Relaxed structures: Zn0.0625Cd0.9375Se/Zn0.5Mg0.5Se on InP(001)

Each layer is strained to the substrate's lattice, and an alloy is one quasirandom cell.

A superlattice of the two layers (Cd22Mg12Se48Zn14), relaxed in r2SCAN:
96
Lattice="8.3226 0 0 0 8.3226 0 0 0 36.1107" pbc="T T T"
Zn 0.025 0.02 0.819
Cd 4.16 0.013 0.821
Cd 4.151 4.148 0.774
Cd 0.013 4.153 0.801
Se 1.98 0.017 2.309
Se 6.362 0.004 2.282
Se 2.093 4.154 2.405
Se 6.232 4.161 2.381
Cd 6.257 6.272 3.95
Cd 2.068 2.056 3.982
Cd 6.257 2.053 3.956
Cd 2.068 6.273 3.958
Se 4.17 2.074 5.573
Se 8.315 2.081 5.595
Se 4.165 6.249 5.562
Se 8.321 6.242 5.584
Cd 4.163 4.165 7.197
Cd 8.32 4.165 7.202
Cd 4.162 8.319 7.192
Cd 8.319 8.319 7.196
Se 2.073 4.16 8.824
Se 6.248 4.16 8.827
Se 2.078 8.321 8.801
Se 6.242 8.321 8.804
Cd 2.049 2.066 10.433
Cd 6.27 2.065 10.434
Cd 2.049 6.254 10.432
Cd 6.27 6.254 10.433
Se 4.16 2.089 12.002
Se 4.16 6.23 11.999
Se 8.321 1.97 12.103
Se 8.32 6.346 12.1
Cd 4.164 4.161 13.62
Cd 8.32 4.16 13.586
Cd 4.162 8.319 13.597
Zn 8.319 8.317 13.578
Se 1.963 8.312 15.061
Se 6.357 8.317 15.069
Se 2.067 4.169 15.208
Se 6.255 4.163 15.218
Cd 2.043 2.029 16.735
Cd 6.281 2.029 16.757
Cd 2.04 6.291 16.767
Cd 6.28 6.29 16.771
Se 4.151 2.065 18.318
Se 4.159 6.258 18.347
Se 0.013 2.017 18.418
Se 0.001 6.31 18.448
Zn 0.017 0.02 19.848
Mg 4.154 0.015 19.816
Mg 4.149 4.148 19.798
Mg 0.007 4.15 19.839
Se 6.303 0.048 21.229
Se 6.23 4.111 21.289
Se 2.087 4.164 21.329
Se 2.023 8.32 21.272
Zn 2.056 2.059 22.653
Zn 6.265 2.057 22.652
Zn 2.055 6.263 22.668
Mg 6.263 6.261 22.683
Se 4.158 2.015 23.971
Se 0.002 2.082 24.037
Se 4.09 6.303 24.048
Se 0.07 6.24 24.114
Zn 0.026 0.027 25.423
Zn 4.133 0.027 25.412
Zn 0.026 4.135 25.435
Mg 4.133 4.134 25.42
Se 6.238 8.322 26.733
Se 2.081 0.065 26.809
Se 6.298 4.161 26.798
Se 2.018 4.096 26.876
Mg 6.258 2.058 28.245
Zn 2.056 2.056 28.262
Mg 2.058 6.261 28.266
Mg 6.26 6.263 28.255
Se 4.1 2.092 29.646
Se 0.058 2.018 29.701
Se 4.161 6.229 29.717
Se 8.32 6.302 29.773
Mg 4.138 0.024 31.143
Zn 0.028 0.027 31.152
Mg 0.025 4.138 31.16
Mg 4.134 4.136 31.194
Se 6.302 0.066 32.526
Se 2.021 0.003 32.604
Se 6.263 4.095 32.622
Se 2.055 4.161 32.702
Zn 2.044 2.048 34.008
Zn 6.283 2.045 33.988
Zn 2.042 6.277 34.008
Mg 6.289 6.273 33.98
Se 4.168 2.061 35.275
Se 4.115 6.259 35.315
Se 8.321 1.973 35.41
Se 0.057 6.364 35.461
